Relaxed surfaces of Mo3Zn2N (P4132)

Miller indices refer to the conventional cell with roughly a = 6.8 Å. A slab's termination, or an adsorbate's site, needn't be the most stable one. Unless it was free, the lattice is the bulk crystal's, which may come from another functional.

A (110) slab (36 Mo, 12 N and 24 Zn atoms), relaxed in r2SCAN with the first 29 atoms held:
72
Lattice="6.7712 0 0 0 9.576 0 0 0 28.9439" pbc="T T F"
Mo 4.781 0.809 11.689
Mo 3.683 6.373 11.689
Zn 2.166 1.724 12.078
Zn 6.298 5.458 12.078
N 4.232 8.379 12.078
Zn 0.474 0 12.748
Zn 1.219 7.182 12.748
Mo 6.474 2.782 12.886
Mo 1.99 4.399 12.886
Mo 5.375 7.57 13.663
Mo 3.089 9.187 13.663
Zn 3.859 2.394 13.802
Zn 4.605 4.788 13.802
Zn 5.552 0.67 14.472
N 0.846 3.591 14.472
Zn 2.912 6.512 14.472
Mo 1.396 1.585 14.86
Mo 0.297 5.596 14.86
Mo 0.846 8.379 15.249
N 2.539 0 15.669
Mo 5.925 3.171 15.669
Mo 2.539 4.011 15.669
N 5.925 7.182 15.669
Mo 4.232 8.379 16.089
Mo 3.683 1.585 16.477
Mo 4.781 5.596 16.477
Zn 6.298 0.67 16.866
N 4.232 3.591 16.866
Zn 2.166 6.512 16.866
Zn 6.41 0.681 7.315
Zn 2.054 6.501 7.315
Zn 1.27 2.421 7.942
Zn 0.423 4.761 7.942
Mo 6.622 7.679 8.182
Mo 1.842 9.079 8.182
Zn 4.617 -0.001 8.934
Zn 3.847 7.183 8.934
Mo 5.339 2.764 8.974
Mo 3.125 4.418 8.974
Zn 2.928 1.725 9.609
Zn 5.536 5.457 9.609
N 0.846 8.379 9.822
Mo 0.342 0.816 10.144
Mo 1.351 6.366 10.144
Mo 0.846 3.591 10.45
N 5.923 2.385 10.879
N 2.541 4.797 10.879
Mo 5.875 7.93 10.879
Mo 2.589 8.828 10.879
Mo 4.232 3.591 11.3
Zn 1.242 2.405 17.589
Zn 0.451 4.777 17.589
Mo 6.485 7.614 17.679
Mo 1.979 9.144 17.679
Zn 4.545 0.069 18.499
Mo 5.367 2.778 18.532
Mo 3.097 4.404 18.532
Zn 3.919 7.113 18.499
N 0.846 8.379 19.408
Zn 2.77 1.688 19.498
Zn 5.694 5.494 19.498
Mo 0.196 0.79 19.599
Mo 1.497 6.392 19.599
Mo 0.846 3.591 20.109
Mo 5.74 8.062 20.272
Mo 2.724 8.696 20.272
N 6.037 2.384 20.597
Mo 4.232 3.591 20.611
N 2.427 4.798 20.597
Mo 4.791 0.712 21.083
Mo 3.673 6.47 21.083
N 4.232 8.379 21.668

A (110) slab (36 Mo, 12 N and 24 Zn atoms), relaxed in r2SCAN:
72
Lattice="6.7712 0 0 0 9.576 0 0 0 28.167" pbc="T T F"
Zn 3.882 2.342 7.462
Zn 4.582 4.84 7.462
Mo 5.22 7.503 7.558
Mo 3.244 9.255 7.558
Zn 5.728 0.614 7.884
Zn 2.736 6.568 7.884
N 0.846 3.591 8.033
Mo 1.367 1.727 8.541
Mo 0.326 5.455 8.541
Mo 0.846 8.379 8.826
Mo 5.974 3.129 9.285
Mo 2.49 4.053 9.285
N 2.495 0.015 9.357
N 5.969 7.167 9.357
Mo 4.232 8.379 9.775
Mo 3.631 1.603 10.086
Mo 4.834 5.579 10.086
Zn 6.262 0.671 10.452
N 4.232 3.591 10.473
Zn 2.202 6.511 10.452
Zn 1.21 2.381 11.178
Zn 0.483 4.801 11.178
Mo 6.493 7.618 11.323
Mo 1.971 9.14 11.323
Mo 5.398 2.808 12.048
Mo 3.066 4.374 12.048
Zn 4.604 0.016 12.22
Zn 3.86 7.166 12.22
Zn 2.913 1.723 12.881
Zn 5.551 5.459 12.881
N 0.846 8.379 12.93
Mo 0.279 0.808 13.278
Mo 1.414 6.374 13.278
Mo 0.846 3.591 13.679
N 5.925 2.4 14.083
N 2.539 4.782 14.083
Mo 5.925 7.942 14.083
Mo 2.539 8.816 14.083
Mo 4.232 3.591 14.488
Mo 4.799 0.808 14.889
Mo 3.665 6.374 14.889
N 4.232 8.379 15.237
Zn 2.166 1.723 15.286
Zn 6.298 5.459 15.286
Zn 0.474 0.016 15.947
Zn 1.219 7.166 15.947
Mo 6.451 2.808 16.119
Mo 2.013 4.374 16.119
Mo 5.357 7.618 16.844
Mo 3.107 9.14 16.844
Zn 3.869 2.381 16.989
Zn 4.595 4.801 16.989
Zn 5.587 0.671 17.715
N 0.846 3.591 17.694
Zn 2.877 6.511 17.715
Mo 1.448 1.603 18.081
Mo 0.245 5.579 18.081
Mo 0.846 8.379 18.392
N 2.583 0.015 18.81
N 5.881 7.167 18.81
Mo 5.875 3.129 18.882
Mo 2.589 4.053 18.882
Mo 4.232 8.379 19.341
Mo 3.712 1.727 19.626
Mo 4.752 5.455 19.626
N 4.232 3.591 20.134
Zn 6.122 0.614 20.283
Zn 2.342 6.568 20.283
Mo 6.629 7.503 20.609
Mo 1.835 9.255 20.609
Zn 1.196 2.342 20.705
Zn 0.496 4.84 20.705

A (111) slab (36 Mo, 12 N and 24 Zn atoms), relaxed in r2SCAN with the first 28 atoms held:
72
Lattice="9.576 0 0 4.788 8.293 0 0 0 25.8777" pbc="T T F"
Zn 7.852 3.76 10.769
Zn 11.97 4.92 10.769
Zn 8.906 7.906 10.769
Zn 9.576 5.529 11.199
N 4.788 2.764 11.531
Mo 10.353 2.764 11.531
Mo 6.793 6.238 11.531
Mo 11.581 7.584 11.531
Zn 0 0 11.863
Zn 2.394 0.609 12.293
Zn 7.852 1.769 12.293
Zn 4.118 5.915 12.293
Mo 5.176 1.158 12.851
Mo 3.202 3.231 12.851
Mo 5.985 3.904 12.851
N 10.773 3.455 13.486
Mo 8.767 4.128 13.486
N 7.182 5.529 13.486
Mo 11.193 5.529 13.486
Mo 8.767 6.929 13.486
N 10.773 7.602 13.486
Mo 9.964 1.606 14.12
Mo 5.985 7.153 14.12
Mo 12.778 7.826 14.12
Zn 3.064 0.995 14.678
Zn 7.182 2.156 14.678
Zn 4.118 5.142 14.678
Zn 4.788 2.764 15.109
Zn 0 0 7.313
Mo 6.812 0.658 7.805
Mo 1.952 2.065 7.805
Zn 4.788 2.764 7.785
Mo 5.6 5.571 7.805
N 9.576 5.529 7.978
Zn 4.079 0.398 8.288
Zn 7.192 3.333 8.288
Zn 3.093 4.562 8.288
Mo 10.087 3.909 8.947
Mo 7.918 5.895 8.947
Mo 10.723 6.781 8.947
Mo 8.788 1.434 9.481
Mo 13.516 6.893 9.481
Mo 6.424 8.259 9.481
N 7.265 0.054 9.661
N 1.202 1.974 9.661
N 5.897 6.265 9.661
Mo 5.967 1.619 10.201
Mo 3.207 2.316 10.201
Mo 5.19 4.358 10.201
N 0 0 15.497
Mo 5.563 0.014 15.48
Mo 2.018 3.468 15.48
Mo 6.782 4.811 15.48
Zn 9.576 5.529 15.733
Zn 8.908 3.161 16.126
Zn 11.961 6.134 16.126
Zn 7.86 7.291 16.126
Mo 7.942 0.406 16.834
Mo 1.168 1.212 16.834
Mo 5.254 6.676 16.834
Mo 3.945 1.398 17.29
Mo 6.393 2.718 17.29
Mo 4.026 4.177 17.29
N 5.913 0.71 17.484
N 2.446 2.818 17.484
N 6.005 4.766 17.484
Mo 10.74 4.384 17.867
Mo 8.003 5.093 17.867
Mo 9.986 7.109 17.867
Zn 8.808 2.495 18.469
Zn 12.587 6.38 18.469
Zn 7.333 7.711 18.469

A (221) slab (60 Mo, 20 N and 40 Zn atoms), relaxed in r2SCAN with the first 40 atoms held:
120
Lattice="9.576 0 0 4.788 14.3639 0 0 0 25.8654" pbc="T T F"
Mo 5.985 10.913 10.844
Mo 2.006 1.348 10.859
Zn 2.394 4.118 10.867
Mo 8.767 7.829 11.057
N 10.773 7.182 11.24
Mo 5.176 4.798 11.255
Zn 8.906 1.245 11.68
N 4.788 12.369 11.804
Mo 10.353 12.369 11.804
Zn 4.118 9.129 11.928
N 5.985 3.192 12.368
Mo 9.964 5.575 12.354
Mo 3.979 2.545 12.552
Zn 7.182 6.256 12.741
Mo 6.793 9.026 12.75
Zn 7.852 11.618 12.808
Mo 5.985 13.825 12.764
N 2.394 1.197 12.933
Mo 6.405 1.197 12.933
Mo 7.99 3.58 12.918
Zn 9.576 9.799 12.876
Mo 12.778 13.177 12.948
Zn 4.788 6.959 12.99
Mo 1.197 2.933 13.101
Zn 3.064 5.139 13.057
Mo 11.581 7.731 13.116
Zn 11.97 10.502 13.124
Mo 8.767 14.213 13.314
Mo 5.176 11.182 13.512
N 10.773 13.566 13.497
Zn 8.906 7.629 13.937
Mo 5.565 4.389 14.061
N 9.576 4.389 14.061
Zn 8.906 1.149 14.185
N 5.985 9.576 14.625
Mo 9.964 11.959 14.611
Mo 3.979 8.928 14.809
Mo 2.006 1.046 15.007
Mo 10.773 5.845 15.021
Zn 7.182 12.64 14.998
Zn 8.989 10.744 7.551
Mo 5.582 13.907 7.556
N 10.762 4.747 7.76
Mo 5.12 7.204 8.091
Zn 12.526 13.306 8.109
Mo 8.865 4.162 8.197
Zn 11.99 7.878 8.169
Zn 4.739 11.414 8.225
N 7.197 2.83 8.279
Zn 7.809 6.696 8.309
Mo 5.956 1.101 8.409
Zn 9.572 8.512 8.427
Mo 11.546 10.704 8.397
Mo 3.017 5.17 8.479
Zn 7.2 12.056 8.536
Mo 3.244 0.329 8.594
Mo 1.53 2.871 8.578
Mo 6.051 4.552 8.66
Mo 6.847 9.223 8.689
Mo 8.767 1.528 8.839
N 1.198 0.866 8.943
Mo 9.98 12.874 9.046
Zn 4.144 9.291 9.369
Zn 4.084 2.767 9.466
Mo 10.285 5.917 9.508
N 4.745 5.923 9.564
Mo 5.206 13.542 10.033
N 10.767 11.175 10.159
Mo 6.721 2.634 10.427
Mo 8.775 10.537 10.355
Mo 5.966 7.414 10.497
Zn 11.996 14.225 10.472
Zn 7.832 5.268 10.555
Mo 3.184 6.785 10.632
Zn 9.533 3.424 10.689
N 7.188 9.173 10.662
Mo 11.201 9.169 10.685
Mo 12.794 11.55 10.664
Zn 4.784 0.61 10.772
Zn 7.848 13.105 10.817
Zn 4.782 1.781 15.147
Zn 3.093 3.653 15.065
Mo 8.003 5.199 15.211
Mo 6.42 7.594 15.17
N 11.963 7.598 15.206
Mo 7.976 9.984 15.238
Zn 4.757 13.328 15.164
Zn 12.625 11.478 15.317
Zn 7.192 2.522 15.378
Mo 3.982 6.243 15.446
Mo 10.763 9.35 15.365
Mo 11.568 14.077 15.411
N 5.967 5.627 15.702
Mo 10.083 3.202 15.851
N 9.544 10.846 16.305
Mo 5.51 10.851 16.355
Zn 8.893 14.017 16.413
Zn 8.913 7.52 16.456
Mo 5.27 3.976 16.892
Mo 8.785 0.887 16.954
N 1.162 1.577 16.97
Mo 11.621 7.544 17.183
Mo 10.841 12.212 17.205
Mo 6.342 13.919 17.247
Mo 3.131 2.097 17.281
Zn 2.355 4.73 17.26
Zn 4.786 8.273 17.425
Mo 7.806 11.597 17.372
Mo 6.041 1.296 17.502
Mo 6.794 6.058 17.491
Zn 7.914 3.47 17.622
Zn 9.535 5.434 17.576
Zn 12.597 10.081 17.569
Mo 13.642 12.639 17.65
N 12.004 13.961 17.579
Zn 7.193 8.908 17.708
Mo 9.902 9.564 17.776
N 5.962 12.063 18.074
N 4.728 2.502 18.251
Zn 4.135 6.079 18.281

A (211) slab (48 Mo, 16 N and 32 Zn atoms), relaxed in r2SCAN:
96
Lattice="9.576 0 0 0 11.7281 0 0 0 25.601" pbc="T T F"
Zn 8.856 1.164 7.583
Mo 7.873 10.229 7.575
Mo 6.881 2.982 7.712
N 5.888 10.287 7.766
Mo 1.148 11.001 7.848
Zn 9.546 3.681 7.97
Zn 7.895 7.558 8.164
Mo 5.204 8.225 8.217
Zn 2.448 8.611 8.425
Mo 4.069 10.843 8.412
N 2.522 0.452 8.552
Mo 6.373 0.52 8.605
Zn 2.441 4.003 8.567
N 4.904 6.263 8.636
Mo 0.784 6.24 8.767
Zn 7.817 5.195 8.954
Mo 3.951 1.783 9.228
Zn 0.059 9.004 9.223
Mo 5.181 4.415 9.317
N 5.908 2.445 9.376
Mo 1.206 1.714 9.663
Mo 6.708 9.597 9.725
Zn 8.856 11.441 9.716
Mo 3.227 6.4 9.887
Mo 7.991 2.471 9.988
Mo 1.96 10.884 10.233
Mo 5.958 6.993 10.325
Zn 4.042 9.053 10.475
Mo 0.383 4.394 10.669
N 1.244 6.363 10.743
Mo 8.808 6.968 10.937
Zn 4.785 11.432 10.881
Zn 3.056 3.66 10.998
N 0.083 2.45 11.349
Zn 7.162 0.147 11.425
Mo 5.522 2.433 11.434
Zn 7.179 4.747 11.388
N 7.22 8.303 11.371
Mo 1.599 8.293 11.469
Zn 3.042 1.242 11.81
Zn 4.772 5.168 11.994
Mo 8.758 9.598 11.956
Mo 0.4 0.511 12.094
N 1.189 10.285 12.117
Zn 4.114 7.532 12.424
Mo 2.048 5.708 12.568
Mo 5.975 9.584 12.564
Mo 7.998 2.462 12.728
Mo 3.21 10.243 12.873
Mo 1.187 3.121 13.037
Mo 6.836 6.998 13.033
Zn 8.902 5.173 13.177
Mo 5.188 0.466 13.507
N 5.977 2.421 13.484
Mo 3.97 3.108 13.645
Zn 9.56 7.537 13.607
Zn 7.83 11.463 13.791
Mo 6.387 4.413 14.132
Zn 2.374 0.83 14.176
N 2.432 4.402 14.23
Zn 2.391 7.958 14.213
Mo 0.734 10.272 14.167
N 4.871 10.255 14.252
Zn 7.844 9.045 14.603
Zn 9.573 1.274 14.72
Mo 4.02 5.737 14.664
N 6.032 6.342 14.858
Mo 5.171 8.312 14.932
Zn 8.83 3.652 15.126
Mo 1.17 5.713 15.276
Mo 6.748 1.822 15.368
Mo 3.203 10.234 15.613
Mo 8.015 6.305 15.714
Zn 4.068 1.265 15.884
Mo 1.92 3.109 15.876
Mo 5.994 10.992 15.938
N 1.12 10.26 16.225
Mo 0.393 8.291 16.284
Zn 4.847 3.702 16.378
Mo 8.739 10.922 16.373
Zn 3.029 7.511 16.647
Mo 5.572 6.466 16.834
Mo 1.585 0.457 16.996
N 7.31 0.525 17.049
N 0.116 6.442 16.965
Zn 7.229 8.702 17.034
Mo 8.857 1.862 17.189
Zn 7.236 4.095 17.176
Mo 0.416 4.48 17.384
Zn 3.107 5.147 17.437
Zn 4.758 9.024 17.631
Mo 5.936 1.704 17.753
N 1.1 2.418 17.835
Mo 2.093 9.724 17.889
Mo 3.085 2.476 18.026
Zn 4.068 11.542 18.018

A (210) slab (48 Mo, 16 N and 32 Zn atoms), relaxed in r2SCAN with the first 35 atoms held:
96
Lattice="6.7712 0 0 0 15.1409 0 0 0 27.2128" pbc="T T F"
Zn 0.474 2.816 11.352
Mo 5.375 0.624 11.587
Zn 2.912 14.506 12.019
Mo 3.089 2.158 12.098
Mo 5.925 10.957 12.098
Mo 0.297 13.514 12.098
Mo 6.474 5.412 12.364
Zn 6.298 8.206 12.443
Mo 3.683 9.197 12.364
Mo 2.539 11.754 12.364
Mo 1.99 6.946 12.875
Zn 3.859 4.754 13.109
Zn 5.552 2.907 13.2
Mo 0.846 0.89 13.346
N 4.232 10.977 13.366
N 5.925 14.762 13.366
Zn 1.219 9.63 13.623
Mo 4.781 13.003 13.632
Mo 1.396 3.652 13.858
Zn 4.605 7.025 13.866
Mo 4.232 0.624 14.143
N 2.539 1.893 14.123
N 0.846 5.678 14.123
Zn 2.166 13.748 14.29
Zn 0.474 11.901 14.38
Mo 5.375 9.709 14.615
Zn 2.912 8.449 15.047
Mo 5.925 4.901 15.126
Mo 0.297 7.458 15.126
Mo 3.089 11.243 15.126
Mo 3.683 3.141 15.392
Mo 2.539 5.698 15.392
Mo 6.474 14.497 15.392
Zn 6.298 2.15 15.471
Mo 1.99 0.89 15.903
N 5.683 11.793 7.328
Mo 0.773 12.809 7.577
Zn 1.224 6.555 7.712
Mo 4.915 9.927 7.796
N 2.576 14.064 7.9
Mo 1.381 0.648 8.031
N 0.794 2.583 8.025
Zn 2.272 10.647 8.057
Mo 4.091 12.735 8.09
Zn 0.522 8.839 8.331
Mo 5.332 6.842 8.703
Zn 3.039 5.304 8.856
Mo 0.405 4.329 9.018
Mo 3.202 8.283 9.061
Mo 6.045 1.868 9.238
Zn 6.158 14.342 9.228
Mo 3.579 0.127 9.35
Mo 6.424 11.418 9.29
Mo 2.374 2.62 9.435
Mo 1.944 13.056 9.765
Zn 3.813 10.841 10.081
Zn 5.577 8.983 10.236
N 4.205 1.911 10.262
N 5.991 5.622 10.27
Mo 0.85 6.937 10.381
Mo 4.822 3.903 10.502
Zn 1.174 0.475 10.653
Zn 4.606 13.093 10.797
Mo 1.399 9.686 10.882
Mo 4.287 6.654 11.069
N 2.578 7.934 11.064
N 0.847 11.736 11.066
Zn 2.201 4.68 11.236
Zn 3.886 13.833 16.073
N 4.209 4.91 16.345
Zn 5.585 11.965 16.257
N 5.918 8.663 16.394
Mo 0.843 9.961 16.371
Mo 4.747 6.932 16.612
Zn 1.228 3.589 16.727
Zn 4.575 1.095 16.947
Mo 1.436 12.741 16.949
Mo 4.216 9.65 17.12
N 2.527 10.95 17.127
N 0.927 14.687 17.319
Zn 2.164 7.65 17.356
Zn 0.487 5.845 17.474
Mo 5.376 3.738 17.564
Mo 0.277 1.337 17.937
Mo 5.761 14.102 18.019
Mo 3.228 5.114 18.093
Mo 2.794 14.79 18.248
Zn 2.874 2.419 18.266
Mo 6.537 8.455 18.315
Mo 3.735 12.111 18.392
Zn 6.423 11.318 18.594
Mo 2.074 9.954 18.81
Zn 5.468 5.953 19.205
Zn 3.772 7.726 19.212
N 4.168 13.819 19.207
Zn 4.702 9.944 19.771

A (310) slab (60 Mo, 20 N and 40 Zn atoms), relaxed in r2SCAN:
120
Lattice="6.7712 0 0 0 21.4125 0 0 0 25.2863" pbc="T T F"
N 0.794 17.274 7.494
Zn 1.274 21.139 7.483
N 5.717 4.783 7.775
Zn 5.613 8.123 8.041
Mo 6.502 10.725 7.98
Zn 6.277 13.409 7.968
Mo 4.894 2.948 8.054
Mo 0.565 5.974 8.214
Zn 3.818 9.911 8.243
Mo 6.2 16.166 8.303
Zn 0.527 1.868 8.423
Zn 2.262 3.721 8.391
Mo 3.681 14.426 8.406
Mo 2.011 11.963 8.525
Zn 3.045 19.688 8.452
Mo 5.375 21.272 8.478
Mo 2.383 16.813 8.629
Mo 0.363 18.842 8.553
Mo 4.213 5.774 8.68
N 2.525 6.967 8.762
Mo 3.171 1.169 9.041
Mo 1.346 8.67 8.982
N 4.321 16.158 9.2
Zn 4.597 12.07 9.344
Zn 1.211 14.547 9.435
N 0.856 10.623 9.616
Mo 6.425 4.211 9.733
Mo 4.859 18.037 9.853
N 5.905 19.875 9.892
Mo 0.85 21.103 10.187
Zn 6.216 7.05 10.307
Mo 3.639 7.981 10.314
Mo 5.822 9.796 10.345
Zn 5.555 1.688 10.355
Zn 3.796 3.555 10.415
Mo 1.916 5.814 10.422
Mo 5.373 14.629 10.438
Zn 0.517 16.811 10.597
Mo 2.633 10.53 10.696
Mo 0.253 12.311 10.694
Zn 2.21 18.693 10.659
Zn 2.913 13.286 10.779
Mo 4.217 20.696 10.833
N 2.588 0.596 10.988
Mo 1.369 2.294 11.082
Mo 3.137 16.037 11.108
N 0.861 4.283 11.526
Zn 4.566 5.637 11.468
Zn 1.195 8.282 11.673
N 4.218 9.586 11.662
Mo 6.469 19.261 11.848
N 5.931 13.394 12.138
Mo 4.809 11.588 12.187
Mo 0.858 14.632 12.273
Zn 6.273 0.602 12.449
Zn 5.555 16.669 12.379
Mo 3.682 1.616 12.49
Mo 5.924 3.371 12.471
Zn 3.862 18.499 12.52
Mo 1.969 20.759 12.613
Mo 5.355 8.148 12.673
Mo 2.538 4.124 12.815
Mo 0.297 5.878 12.796
Zn 2.887 6.893 12.837
Zn 0.476 10.408 12.767
Zn 2.169 12.238 12.907
Mo 4.243 14.275 13.013
N 2.546 15.513 13.148
Mo 1.424 17.319 13.099
Mo 3.083 9.646 13.438
N 0.832 19.321 13.624
Zn 4.58 20.625 13.613
Zn 1.181 1.858 13.818
N 4.247 3.212 13.761
Mo 4.755 5.2 14.204
Mo 6.523 12.87 14.178
N 5.974 6.899 14.298
Mo 0.831 8.211 14.453
Zn 6.298 15.621 14.507
Zn 5.596 10.214 14.627
Mo 3.639 16.596 14.592
Mo 6.019 18.377 14.591
Zn 3.903 12.096 14.689
Mo 1.987 14.278 14.848
Mo 5.301 1.68 14.864
Zn 0.411 3.939 14.871
Zn 2.169 5.806 14.931
Mo 2.436 19.111 14.942
Zn 2.831 0.444 14.979
Mo 0.253 20.925 14.973
Mo 4.235 7.804 15.099
N 2.519 9.032 15.394
Mo 1.473 10.87 15.434
Mo 3.039 3.283 15.554
N 4.242 18.284 15.67
Zn 4.596 14.36 15.852
Zn 1.211 16.837 15.942
N 0.936 12.749 16.087
Mo 6.557 6.325 16.245
Mo 4.732 20.237 16.305
N 5.911 0.527 16.524
Mo 0.827 1.72 16.606
Mo 3.749 10.065 16.733
Mo 5.769 12.094 16.657
Mo 1.989 7.635 16.809
Zn 6.43 9.219 16.834
Mo 5.397 16.944 16.762
Zn 5.648 3.774 16.895
Zn 3.912 5.627 16.863
Mo 0.295 14.481 16.88
Mo 2.814 12.74 16.983
Zn 0.432 18.996 17.044
Mo 3.951 1.521 17.072
Mo 1.508 4.546 17.232
Zn 2.227 20.784 17.245
Zn 2.891 15.498 17.318
Mo 3.117 18.182 17.307
N 2.332 2.711 17.512
Zn 4.659 7.768 17.803
N 4.179 11.633 17.792
